Relaxed structures from a DFT study of Mg in place of Al paired with O in place of N at the 180° domain wall on (21-30) in wurtzite AlN

They can include metastable forms and reference structures, such as a clean host or a free molecule. Learned potentials proposed many of the starting structures, and made any amorphous part.

The defect with the wall at one place (Al107MgN107O), relaxed in r2SCAN+rVV10:
216
Lattice="9.9454 0 0 0 8.2116 0 -0.0002 2.931 27.5021" pbc="T T T"
N 2.643 0.242 0.373
N 7.615 0.242 0.374
Al 4.557 0.253 0.379
Al 9.529 0.253 0.379
N 0.156 1.984 0.713
Al 2.071 1.972 0.716
N 5.128 1.984 0.713
Al 7.043 1.972 0.717
N 2.64 5.528 1.395
Al 4.56 5.53 1.403
N 7.611 5.528 1.397
Al 9.531 5.531 1.403
N 0.17 7.28 1.708
Al 2.056 7.274 1.7
N 5.143 7.28 1.709
Al 7.029 7.274 1.701
N 2.654 2.591 2.386
Al 4.544 2.589 2.382
N 7.626 2.591 2.388
Al 9.517 2.59 2.381
N 0.168 4.343 2.724
Al 2.06 4.347 2.719
N 5.141 4.342 2.727
Al 7.032 4.347 2.722
N 2.65 7.868 3.396
Al 4.547 7.87 3.403
N 7.622 7.868 3.399
Al 9.519 7.87 3.402
N 0.164 1.416 3.737
Al 2.062 1.413 3.738
N 5.137 1.416 3.739
Al 7.035 1.414 3.742
N 2.652 4.932 4.414
Al 4.548 4.932 4.42
N 7.623 4.932 4.419
Al 9.52 4.933 4.416
N 0.165 6.692 4.748
Al 2.064 6.692 4.748
N 5.138 6.692 4.751
Al 7.037 6.693 4.752
N 2.653 2.001 5.429
Al 4.55 2 5.431
N 7.625 2.002 5.434
Al 9.523 2.001 5.429
N 0.165 3.76 5.763
Al 2.063 3.76 5.766
N 5.14 3.759 5.772
Al 7.037 3.76 5.775
N 2.653 7.279 6.441
Al 4.55 7.278 6.445
N 7.625 7.28 6.446
Al 9.523 7.279 6.443
N 0.167 0.825 6.779
Al 2.063 0.826 6.781
N 5.14 0.826 6.784
Al 7.038 0.828 6.788
N 2.656 4.346 7.457
Al 4.554 4.345 7.465
N 7.623 4.347 7.472
Al 9.523 4.347 7.455
N 0.166 6.104 7.791
Al 2.063 6.105 7.791
N 5.14 6.107 7.799
Al 7.035 6.109 7.8
N 2.652 1.41 8.474
Al 4.55 1.412 8.474
N 7.63 1.411 8.481
Al 9.529 1.412 8.473
N 0.162 3.176 8.796
Al 2.059 3.17 8.804
N 5.148 3.167 8.819
Al 7.044 3.167 8.826
N 2.658 6.693 9.483
Al 4.548 6.692 9.494
N 7.629 6.697 9.496
Al 9.522 6.683 9.489
N 0.165 8.432 9.818
Al 2.056 8.444 9.827
N 5.152 8.448 9.825
Al 7.041 8.456 9.841
N 7.624 3.749 10.542
N 2.678 3.764 10.489
Al 4.556 3.772 10.501
Al 9.527 3.753 10.509
N 0.152 5.508 10.817
Al 2.069 5.504 10.805
N 5.132 5.513 10.82
Al 7.051 5.507 10.816
N 2.671 9.043 11.486
Al 4.577 9.05 11.494
N 7.599 9.072 11.526
Al 9.535 9.075 11.489
N 0.218 2.555 11.743
Al 2.07 2.558 11.793
N 5.138 2.595 11.877
Al 7.023 2.587 11.887
Al 0.248 6.137 12.598
N 2.164 6.12 12.58
Al 5.231 6.113 12.601
N 7.14 6.089 12.602
Al 2.744 7.844 12.928
N 4.663 7.848 12.936
Al 7.723 7.832 12.937
N 9.628 7.871 12.927
Al 4.537 3.146 13.543
N 2.506 3.148 13.554
Mg 0.228 3.172 13.633
O 7.388 3.165 13.601
Al 2.721 4.994 13.936
N 4.629 4.957 13.933
Al 7.771 4.953 13.935
N 9.612 5.048 13.962
Al 0.251 8.426 14.629
N 2.148 8.42 14.615
Al 5.242 8.443 14.609
N 7.128 8.456 14.605
Al 2.717 1.939 15.004
N 4.631 1.964 14.974
Al 7.764 1.969 14.977
N 9.609 1.91 15.059
Al 0.252 5.523 15.648
N 2.152 5.51 15.643
Al 5.236 5.502 15.626
N 7.128 5.497 15.619
Al 2.751 7.264 15.982
N 4.65 7.266 15.968
Al 7.722 7.268 15.971
N 9.611 7.267 16.003
Al 5.235 2.58 16.64
N 7.126 2.584 16.633
Al 0.25 2.563 16.68
N 2.15 2.577 16.666
Al 2.744 4.336 16.991
N 4.641 4.336 16.982
Al 7.722 4.34 16.987
N 9.616 4.334 16.998
Al 0.256 7.864 17.679
N 2.159 7.861 17.669
Al 5.232 7.858 17.662
N 7.128 7.859 17.66
Al 2.75 9.617 18.018
N 4.647 9.62 18.003
Al 7.719 9.619 18.004
N 9.612 9.616 18.044
Al 0.259 4.927 18.687
N 2.159 4.927 18.683
Al 5.231 4.926 18.677
N 7.129 4.927 18.677
Al 2.747 6.686 19.024
N 4.644 6.686 19.019
Al 7.72 6.687 19.019
N 9.617 6.685 19.03
Al 0.261 10.207 19.718
N 2.16 10.207 19.707
Al 5.233 10.207 19.697
N 7.129 10.208 19.696
Al 2.748 3.756 20.039
N 4.645 3.756 20.034
Al 7.72 3.756 20.035
N 9.617 3.757 20.044
Al 0.261 7.275 20.72
N 2.159 7.275 20.716
Al 5.234 7.274 20.712
N 7.132 7.275 20.712
Al 2.75 9.033 21.058
N 4.647 9.034 21.053
Al 7.72 9.035 21.052
N 9.618 9.033 21.066
Al 0.262 4.344 21.734
N 2.16 4.343 21.73
Al 5.235 4.342 21.727
N 7.132 4.343 21.727
Al 2.749 6.102 22.069
N 4.647 6.101 22.067
Al 7.721 6.102 22.067
N 9.619 6.101 22.072
Al 5.235 9.621 22.747
N 7.133 9.622 22.747
Al 0.262 9.621 22.755
N 2.161 9.622 22.75
Al 2.751 3.171 23.081
N 4.648 3.171 23.082
Al 7.723 3.171 23.08
N 9.62 3.171 23.086
Al 0.264 6.689 23.762
N 2.162 6.687 23.762
Al 5.237 6.689 23.758
N 7.134 6.687 23.76
Al 2.753 8.445 24.098
N 4.649 8.447 24.101
Al 7.724 8.445 24.096
N 9.621 8.446 24.106
Al 0.266 3.756 24.781
N 2.158 3.76 24.774
Al 5.239 3.755 24.778
N 7.13 3.76 24.773
Al 2.755 5.514 25.118
N 4.645 5.512 25.112
Al 7.727 5.514 25.117
N 9.617 5.512 25.114
Al 0.27 9.041 25.801
N 2.156 9.035 25.792
Al 5.243 9.041 25.799
N 7.129 9.035 25.791
Al 2.74 10.784 26.096
N 4.66 10.787 26.103
Al 7.712 10.784 26.096
N 9.632 10.787 26.105
Al 0.255 6.131 26.784
N 2.17 6.119 26.786
Al 5.228 6.131 26.783
N 7.143 6.119 26.786
Al 2.742 7.85 27.121
Al 7.714 7.85 27.121
N 4.657 7.861 27.126
N 9.628 7.861 27.127

The defect with the wall at one place (Al107MgN107O), relaxed in r2SCAN+rVV10:
216
Lattice="9.9454 0 0 0 8.2116 0 -0.0002 2.931 27.5021" pbc="T T T"
N 2.643 0.242 0.373
N 7.615 0.242 0.374
Al 4.557 0.253 0.379
Al 9.529 0.254 0.379
N 0.155 1.984 0.713
Al 2.07 1.972 0.716
N 5.128 1.985 0.713
Al 7.043 1.972 0.716
N 2.639 5.529 1.394
Al 4.559 5.531 1.403
N 7.611 5.529 1.396
Al 9.531 5.531 1.402
N 0.169 7.28 1.708
Al 2.056 7.274 1.699
N 5.142 7.28 1.708
Al 7.028 7.274 1.701
N 2.653 2.592 2.386
Al 4.543 2.59 2.382
N 7.625 2.592 2.387
Al 9.516 2.59 2.381
N 0.167 4.343 2.723
Al 2.059 4.348 2.718
N 5.14 4.343 2.726
Al 7.031 4.348 2.721
N 2.649 7.869 3.396
Al 4.545 7.87 3.402
N 7.621 7.869 3.398
Al 9.518 7.871 3.401
N 0.163 1.416 3.736
Al 2.061 1.414 3.738
N 5.136 1.416 3.738
Al 7.034 1.415 3.741
N 2.651 4.933 4.413
Al 4.547 4.933 4.418
N 7.622 4.933 4.418
Al 9.519 4.934 4.414
N 0.163 6.693 4.749
Al 2.062 6.693 4.748
N 5.136 6.693 4.751
Al 7.035 6.694 4.752
N 2.651 2.001 5.429
Al 4.548 2.001 5.431
N 7.623 2.002 5.434
Al 9.521 2.002 5.429
N 0.164 3.76 5.761
Al 2.062 3.761 5.764
N 5.138 3.76 5.769
Al 7.035 3.761 5.772
N 2.651 7.281 6.441
Al 4.548 7.28 6.444
N 7.623 7.281 6.446
Al 9.521 7.281 6.442
N 0.165 0.827 6.78
Al 2.062 0.827 6.781
N 5.138 0.828 6.785
Al 7.036 0.829 6.788
N 2.654 4.347 7.454
Al 4.551 4.346 7.461
N 7.621 4.348 7.468
Al 9.519 4.348 7.45
N 0.164 6.104 7.79
Al 2.062 6.105 7.792
N 5.138 6.106 7.797
Al 7.034 6.109 7.8
N 2.65 1.415 8.476
Al 4.549 1.414 8.477
N 7.627 1.415 8.483
Al 9.527 1.414 8.476
N 0.16 3.181 8.793
Al 2.057 3.177 8.803
N 5.146 3.172 8.815
Al 7.042 3.172 8.824
N 2.652 6.69 9.483
Al 4.547 6.695 9.485
N 7.621 6.693 9.496
Al 9.52 6.685 9.483
N 0.158 8.435 9.818
Al 2.054 8.444 9.821
N 5.145 8.453 9.829
Al 7.041 8.456 9.836
N 2.674 3.77 10.487
Al 4.556 3.767 10.498
N 7.617 3.755 10.539
Al 9.526 3.75 10.505
N 0.165 5.515 10.839
Al 2.054 5.516 10.838
N 5.138 5.52 10.841
Al 7.028 5.518 10.848
N 2.676 9.026 11.509
Al 4.553 9.027 11.522
N 7.619 9.058 11.546
Al 9.522 9.056 11.515
N 0.214 2.548 11.733
Al 2.069 2.562 11.783
N 5.132 2.585 11.869
Al 7.022 2.589 11.879
N 2.632 6.135 12.507
Al 4.555 6.138 12.512
N 7.602 6.106 12.518
Al 9.538 6.149 12.517
Al 2.056 7.865 12.845
Al 7.045 7.844 12.856
N 0.148 7.885 12.854
N 5.131 7.863 12.86
N 2.497 3.142 13.549
Al 4.548 3.144 13.54
Mg 0.242 3.169 13.624
O 7.376 3.159 13.6
N 4.653 4.938 13.945
Al 7.765 4.927 13.965
Al 2.695 4.972 13.961
N 9.641 5.03 13.98
N 2.163 8.422 14.642
Al 5.226 8.448 14.645
N 7.141 8.457 14.632
Al 0.238 8.43 14.664
Al 2.72 1.934 15.001
N 4.628 1.966 14.973
Al 7.768 1.961 14.975
N 9.609 1.915 15.057
Al 5.242 5.499 15.615
N 7.129 5.499 15.623
Al 0.259 5.521 15.651
N 2.153 5.513 15.652
Al 2.755 7.264 15.981
N 4.649 7.258 15.971
Al 7.727 7.268 15.968
N 9.61 7.26 16.009
Al 5.238 2.583 16.641
N 7.129 2.586 16.632
Al 0.253 2.567 16.681
N 2.154 2.579 16.665
Al 2.75 4.335 16.997
N 4.646 4.338 16.983
Al 7.726 4.338 16.992
N 9.618 4.334 17.003
Al 0.26 7.863 17.684
N 2.163 7.859 17.672
Al 5.236 7.855 17.666
N 7.131 7.856 17.662
Al 2.751 9.616 18.017
N 4.65 9.618 18
Al 7.721 9.618 18.003
N 9.615 9.615 18.042
Al 0.262 4.926 18.69
N 2.162 4.926 18.686
Al 5.234 4.926 18.678
N 7.132 4.927 18.68
Al 2.749 6.686 19.026
N 4.647 6.685 19.021
Al 7.723 6.687 19.021
N 9.62 6.684 19.033
Al 0.263 10.207 19.718
N 2.163 10.207 19.706
Al 5.235 10.206 19.697
N 7.131 10.207 19.695
Al 2.75 3.755 20.041
N 4.647 3.754 20.034
Al 7.722 3.754 20.036
N 9.619 3.755 20.046
Al 0.263 7.274 20.722
N 2.161 7.274 20.718
Al 5.236 7.273 20.713
N 7.133 7.274 20.713
Al 2.751 9.033 21.058
N 4.648 9.033 21.053
Al 7.722 9.034 21.052
N 9.619 9.032 21.066
Al 0.263 4.343 21.735
N 2.162 4.343 21.732
Al 5.236 4.341 21.728
N 7.133 4.342 21.728
Al 2.751 6.101 22.07
N 4.648 6.1 22.067
Al 7.723 6.101 22.068
N 9.62 6.101 22.073
Al 5.236 9.621 22.747
N 7.134 9.622 22.747
Al 0.263 9.621 22.755
N 2.163 9.621 22.75
Al 2.752 3.17 23.082
N 4.648 3.17 23.082
Al 7.724 3.17 23.08
N 9.621 3.17 23.087
Al 0.265 6.689 23.763
N 2.163 6.686 23.762
Al 5.238 6.688 23.759
N 7.135 6.686 23.76
Al 2.753 8.444 24.098
N 4.65 8.446 24.101
Al 7.725 8.444 24.096
N 9.622 8.446 24.106
Al 0.267 3.755 24.782
N 2.158 3.76 24.774
Al 5.24 3.755 24.779
N 7.131 3.76 24.773
Al 2.755 5.513 25.118
N 4.646 5.511 25.112
Al 7.728 5.513 25.117
N 9.618 5.511 25.115
Al 0.27 9.041 25.801
N 2.156 9.035 25.791
Al 5.243 9.041 25.798
N 7.129 9.035 25.79
Al 2.74 10.784 26.096
N 4.66 10.786 26.104
Al 7.712 10.784 26.096
N 9.632 10.786 26.105
Al 0.255 6.131 26.785
N 2.17 6.119 26.787
Al 5.228 6.131 26.783
N 7.143 6.118 26.786
Al 2.742 7.85 27.12
Al 7.714 7.85 27.12
N 4.656 7.861 27.125
N 9.628 7.861 27.127

The defect with the wall at one place (Al107MgN107O), relaxed in r2SCAN+rVV10:
216
Lattice="9.9454 0 0 0 8.2116 0 -0.0002 2.931 27.5021" pbc="T T T"
N 2.646 0.242 0.375
N 7.618 0.242 0.375
Al 4.561 0.253 0.381
Al 9.533 0.253 0.381
N 0.159 1.985 0.714
Al 2.074 1.972 0.717
N 5.132 1.985 0.715
Al 7.046 1.972 0.718
N 2.643 5.528 1.396
Al 4.563 5.53 1.405
N 7.615 5.528 1.397
Al 9.535 5.531 1.403
N 0.173 7.28 1.709
Al 2.06 7.274 1.702
N 5.146 7.28 1.711
Al 7.032 7.274 1.702
N 2.657 2.591 2.388
Al 4.547 2.589 2.384
N 7.629 2.591 2.389
Al 9.52 2.59 2.382
N 0.171 4.343 2.724
Al 2.063 4.348 2.72
N 5.144 4.343 2.728
Al 7.035 4.348 2.722
N 2.653 7.868 3.399
Al 4.549 7.869 3.405
N 7.625 7.868 3.4
Al 9.522 7.87 3.403
N 0.167 1.415 3.737
Al 2.065 1.413 3.741
N 5.14 1.416 3.741
Al 7.037 1.414 3.742
N 2.655 4.932 4.416
Al 4.551 4.932 4.421
N 7.626 4.932 4.419
Al 9.523 4.933 4.415
N 0.167 6.692 4.75
Al 2.067 6.692 4.752
N 5.141 6.692 4.755
Al 7.039 6.693 4.754
N 2.655 2 5.432
Al 4.552 2 5.434
N 7.627 2.001 5.434
Al 9.525 2 5.429
N 0.169 3.759 5.76
Al 2.066 3.76 5.768
N 5.142 3.759 5.773
Al 7.038 3.76 5.772
N 2.655 7.279 6.446
Al 4.552 7.279 6.449
N 7.627 7.279 6.449
Al 9.526 7.279 6.444
N 0.169 0.826 6.778
Al 2.066 0.826 6.784
N 5.142 0.826 6.788
Al 7.04 0.827 6.788
Al 9.525 4.347 7.448
N 2.659 4.346 7.46
Al 4.554 4.345 7.466
N 7.626 4.346 7.468
N 0.169 6.101 7.792
Al 2.067 6.104 7.799
N 5.142 6.106 7.804
Al 7.038 6.106 7.802
N 2.655 1.413 8.478
Al 4.552 1.412 8.481
N 7.631 1.413 8.483
Al 9.532 1.411 8.473
N 0.166 3.178 8.787
Al 2.064 3.174 8.811
N 5.148 3.17 8.82
Al 7.043 3.17 8.82
N 2.657 6.689 9.494
Al 4.553 6.691 9.497
N 7.628 6.689 9.499
Al 9.53 6.68 9.488
N 0.167 8.431 9.809
Al 2.062 8.447 9.827
Al 7.04 8.449 9.831
N 5.146 8.453 9.835
N 2.67 3.762 10.5
Al 4.556 3.761 10.508
N 7.624 3.752 10.533
Al 9.535 3.753 10.49
N 0.167 5.516 10.847
Al 2.065 5.514 10.846
Al 7.035 5.514 10.843
N 5.143 5.516 10.852
N 2.671 9.032 11.521
Al 4.551 9.027 11.533
N 7.627 9.04 11.54
Al 9.533 9.036 11.502
N 0.198 2.54 11.726
Al 2.05 2.574 11.83
N 5.148 2.583 11.882
Al 7.026 2.565 11.85
N 2.667 6.108 12.541
Al 4.546 6.105 12.549
N 7.629 6.081 12.545
Al 9.527 6.123 12.553
N 0.147 7.878 12.848
Al 2.066 7.856 12.848
N 5.133 7.847 12.858
Al 7.048 7.84 12.855
N 2.587 3.189 13.537
Al 4.507 3.2 13.536
Mg 9.722 3.173 13.548
O 7.53 3.161 13.563
N 5.146 4.91 13.874
Al 7.051 4.93 13.885
Al 2.043 4.953 13.882
N 0.162 5.056 13.914
N 2.166 8.44 14.636
Al 5.216 8.463 14.634
N 7.132 8.451 14.63
Al 0.246 8.437 14.653
Al 7.75 1.936 15.013
Al 2.716 1.966 14.979
N 4.637 1.986 14.965
N 9.589 1.907 15.065
Al 0.262 5.536 15.684
N 2.195 5.522 15.675
Al 5.216 5.519 15.664
N 7.147 5.51 15.652
Al 2.757 7.27 15.971
N 4.648 7.275 15.969
Al 7.733 7.266 15.967
N 9.611 7.269 16.002
Al 5.229 2.584 16.641
N 7.12 2.591 16.64
Al 0.261 2.57 16.67
N 2.156 2.583 16.658
Al 2.753 4.34 16.993
N 4.646 4.336 16.993
Al 7.732 4.342 16.991
N 9.62 4.334 17.003
Al 0.264 7.87 17.682
N 2.164 7.865 17.669
Al 5.239 7.864 17.668
N 7.134 7.862 17.661
Al 2.75 9.621 18.011
N 4.649 9.623 18.003
Al 7.724 9.621 18.009
N 9.618 9.622 18.039
Al 0.268 4.927 18.693
N 2.164 4.927 18.69
Al 5.239 4.927 18.686
N 7.136 4.928 18.682
Al 2.75 6.688 19.021
N 4.65 6.688 19.018
Al 7.726 6.69 19.02
N 9.623 6.687 19.029
Al 0.267 10.209 19.716
N 2.166 10.209 19.705
Al 5.236 10.208 19.698
N 7.133 10.21 19.698
Al 2.753 3.757 20.042
N 4.65 3.756 20.038
Al 7.726 3.757 20.039
N 9.622 3.757 20.047
Al 0.266 7.276 20.72
N 2.165 7.276 20.716
Al 5.239 7.276 20.713
N 7.137 7.276 20.713
Al 2.754 9.034 21.057
N 4.651 9.035 21.054
Al 7.725 9.036 21.054
N 9.623 9.034 21.065
Al 0.267 4.344 21.736
N 2.165 4.344 21.734
Al 5.24 4.343 21.731
N 7.137 4.344 21.73
Al 2.754 6.103 22.07
N 4.652 6.102 22.068
Al 7.726 6.103 22.069
N 9.623 6.103 22.073
Al 5.239 9.622 22.749
N 7.138 9.623 22.748
Al 0.266 9.622 22.755
N 2.166 9.622 22.75
Al 2.755 3.171 23.083
N 4.652 3.171 23.084
Al 7.728 3.171 23.082
N 9.624 3.171 23.088
Al 0.268 6.69 23.763
N 2.166 6.687 23.763
Al 5.241 6.689 23.76
N 7.138 6.688 23.761
Al 2.757 8.445 24.099
N 4.653 8.447 24.102
Al 7.729 8.445 24.098
N 9.625 8.447 24.106
Al 0.27 3.756 24.783
N 2.162 3.761 24.776
Al 5.243 3.756 24.781
N 7.134 3.761 24.775
Al 2.759 5.514 25.119
N 4.649 5.512 25.113
Al 7.731 5.514 25.119
N 9.621 5.512 25.115
Al 0.274 9.041 25.802
N 2.16 9.035 25.793
Al 5.246 9.041 25.8
N 7.132 9.035 25.792
Al 2.744 10.784 26.098
N 4.663 10.787 26.106
Al 7.716 10.784 26.098
N 9.635 10.787 26.106
Al 0.259 6.132 26.785
N 2.174 6.119 26.788
Al 5.232 6.131 26.785
N 7.146 6.119 26.788
Al 2.746 7.85 27.122
N 4.66 7.862 27.127
Al 7.717 7.85 27.122
N 9.632 7.861 27.127

The defect with the wall at one place (Al107MgN107O), relaxed in r2SCAN+rVV10:
216
Lattice="9.9454 0 0 0 8.2116 0 -0.0002 2.931 27.5021" pbc="T T T"
N 2.647 0.242 0.375
N 7.619 0.242 0.375
Al 4.561 0.254 0.381
Al 9.533 0.254 0.38
N 0.159 1.985 0.714
Al 2.075 1.972 0.717
N 5.132 1.985 0.715
Al 7.047 1.972 0.717
N 2.643 5.528 1.397
Al 4.563 5.531 1.405
N 7.615 5.528 1.397
Al 9.535 5.531 1.404
N 0.173 7.28 1.709
Al 2.059 7.274 1.702
N 5.145 7.28 1.711
Al 7.032 7.274 1.702
N 2.656 2.591 2.388
Al 4.546 2.589 2.384
N 7.629 2.591 2.389
Al 9.519 2.589 2.382
N 0.17 4.343 2.724
Al 2.062 4.347 2.721
N 5.143 4.342 2.729
Al 7.034 4.347 2.721
N 2.651 7.867 3.399
Al 4.548 7.869 3.405
N 7.624 7.867 3.4
Al 9.52 7.869 3.403
N 0.165 1.415 3.737
Al 2.063 1.413 3.741
N 5.138 1.415 3.741
Al 7.035 1.413 3.742
N 2.652 4.931 4.417
Al 4.548 4.931 4.421
N 7.624 4.932 4.418
Al 9.52 4.932 4.416
N 0.165 6.691 4.75
Al 2.064 6.692 4.752
N 5.138 6.691 4.754
Al 7.036 6.693 4.752
N 2.651 1.999 5.433
Al 4.548 1.999 5.434
N 7.624 2 5.434
Al 9.522 1.999 5.429
N 0.165 3.758 5.761
Al 2.063 3.759 5.769
N 5.138 3.758 5.773
Al 7.034 3.759 5.771
N 2.651 7.278 6.446
Al 4.548 7.278 6.448
N 7.623 7.279 6.447
Al 9.522 7.278 6.443
N 0.164 0.825 6.78
Al 2.061 0.825 6.786
N 5.137 0.826 6.788
Al 7.035 0.826 6.787
Al 9.52 4.345 7.45
N 2.652 4.344 7.462
Al 4.548 4.344 7.466
N 7.621 4.346 7.465
N 0.164 6.1 7.79
Al 2.062 6.102 7.799
N 5.137 6.104 7.802
Al 7.033 6.105 7.798
N 2.649 1.411 8.48
Al 4.546 1.411 8.481
N 7.624 1.412 8.483
Al 9.525 1.411 8.474
N 0.16 3.176 8.791
Al 2.057 3.172 8.816
N 5.139 3.17 8.822
Al 7.035 3.171 8.815
N 2.651 6.688 9.492
Al 4.545 6.689 9.494
N 7.622 6.688 9.494
Al 9.523 6.68 9.485
N 0.16 8.43 9.812
Al 2.057 8.446 9.832
N 5.139 8.449 9.835
Al 7.035 8.446 9.83
N 2.656 3.759 10.508
Al 4.542 3.759 10.512
N 7.618 3.755 10.527
Al 9.532 3.75 10.495
N 0.161 5.517 10.843
Al 2.058 5.516 10.847
N 5.136 5.517 10.849
Al 7.028 5.518 10.839
N 2.657 9.025 11.525
Al 4.542 9.026 11.527
N 7.617 9.035 11.537
Al 9.531 9.037 11.503
N 0.181 2.546 11.75
Al 2.04 2.572 11.846
Al 7.005 2.56 11.82
N 5.131 2.582 11.879
N 2.656 6.105 12.541
Al 4.538 6.097 12.545
N 7.623 6.088 12.536
Al 9.529 6.115 12.547
Al 7.029 7.848 12.882
N 0.162 7.877 12.87
Al 2.053 7.861 12.885
N 5.144 7.851 12.882
N 2.618 3.166 13.565
Al 4.503 3.172 13.573
O 7.508 3.16 13.558
Mg 9.577 3.165 13.569
Al 2.037 4.934 13.873
N 5.133 4.909 13.871
Al 7.032 4.949 13.87
N 0.15 5.036 13.905
N 7.614 8.456 14.548
N 2.652 8.458 14.556
Al 4.555 8.472 14.551
Al 9.546 8.454 14.57
Al 7.032 1.945 14.923
Al 2.039 1.968 14.912
N 5.139 1.998 14.891
N 0.158 1.913 15.003
N 7.145 5.499 15.643
Al 0.265 5.538 15.672
N 2.19 5.517 15.665
Al 5.22 5.524 15.659
Al 2.749 7.249 15.997
Al 7.721 7.239 15.998
N 4.67 7.263 15.989
N 9.618 7.252 16.019
Al 0.268 2.581 16.711
N 2.198 2.596 16.689
Al 5.219 2.597 16.684
N 7.152 2.591 16.663
Al 2.764 4.34 16.989
N 4.654 4.345 16.994
Al 7.746 4.335 16.986
N 9.627 4.339 17.003
Al 0.273 7.871 17.671
N 2.167 7.87 17.67
Al 5.248 7.864 17.664
N 7.136 7.865 17.665
Al 2.763 9.625 18.009
N 4.657 9.618 18.009
Al 7.737 9.621 18.005
N 9.622 9.618 18.041
Al 0.276 4.935 18.692
N 2.173 4.934 18.688
Al 5.248 4.935 18.688
N 7.145 4.932 18.678
Al 2.757 6.692 19.025
N 4.657 6.693 19.022
Al 7.735 6.69 19.024
N 9.631 6.693 19.029
Al 0.275 10.209 19.719
N 2.173 10.209 19.707
Al 5.246 10.209 19.704
N 7.141 10.209 19.698
Al 2.759 3.759 20.038
N 4.658 3.758 20.036
Al 7.732 3.758 20.036
N 9.63 3.759 20.043
Al 0.273 7.279 20.72
N 2.171 7.279 20.718
Al 5.245 7.278 20.715
N 7.143 7.278 20.714
Al 2.76 9.037 21.059
N 4.657 9.036 21.057
Al 7.732 9.038 21.055
N 9.629 9.036 21.066
Al 0.273 4.346 21.735
N 2.171 4.345 21.732
Al 5.245 4.344 21.73
N 7.143 4.345 21.728
Al 2.759 6.104 22.07
N 4.657 6.103 22.068
Al 7.732 6.104 22.069
N 9.629 6.104 22.072
N 7.142 9.624 22.749
Al 0.272 9.623 22.756
N 2.171 9.624 22.752
Al 5.244 9.623 22.751
Al 2.76 3.173 23.083
N 4.656 3.173 23.084
Al 7.732 3.173 23.081
N 9.629 3.173 23.087
Al 0.272 6.691 23.763
N 2.17 6.688 23.763
Al 5.245 6.69 23.761
N 7.142 6.688 23.761
Al 2.76 8.446 24.099
N 4.657 8.448 24.103
Al 7.733 8.446 24.098
N 9.629 8.448 24.106
Al 0.274 3.757 24.783
N 2.165 3.762 24.776
Al 5.246 3.757 24.781
N 7.138 3.762 24.774
Al 2.762 5.515 25.119
N 4.652 5.513 25.114
Al 7.734 5.515 25.119
N 9.624 5.513 25.115
Al 0.276 9.042 25.803
N 2.163 9.036 25.793
Al 5.249 9.042 25.801
N 7.135 9.036 25.792
Al 2.746 10.785 26.098
N 4.666 10.788 26.106
Al 7.718 10.785 26.097
N 9.638 10.788 26.106
Al 0.261 6.132 26.785
N 2.176 6.119 26.788
Al 5.233 6.132 26.785
N 7.148 6.119 26.788
Al 2.747 7.85 27.122
N 4.662 7.862 27.128
Al 7.719 7.85 27.122
N 9.633 7.862 27.128
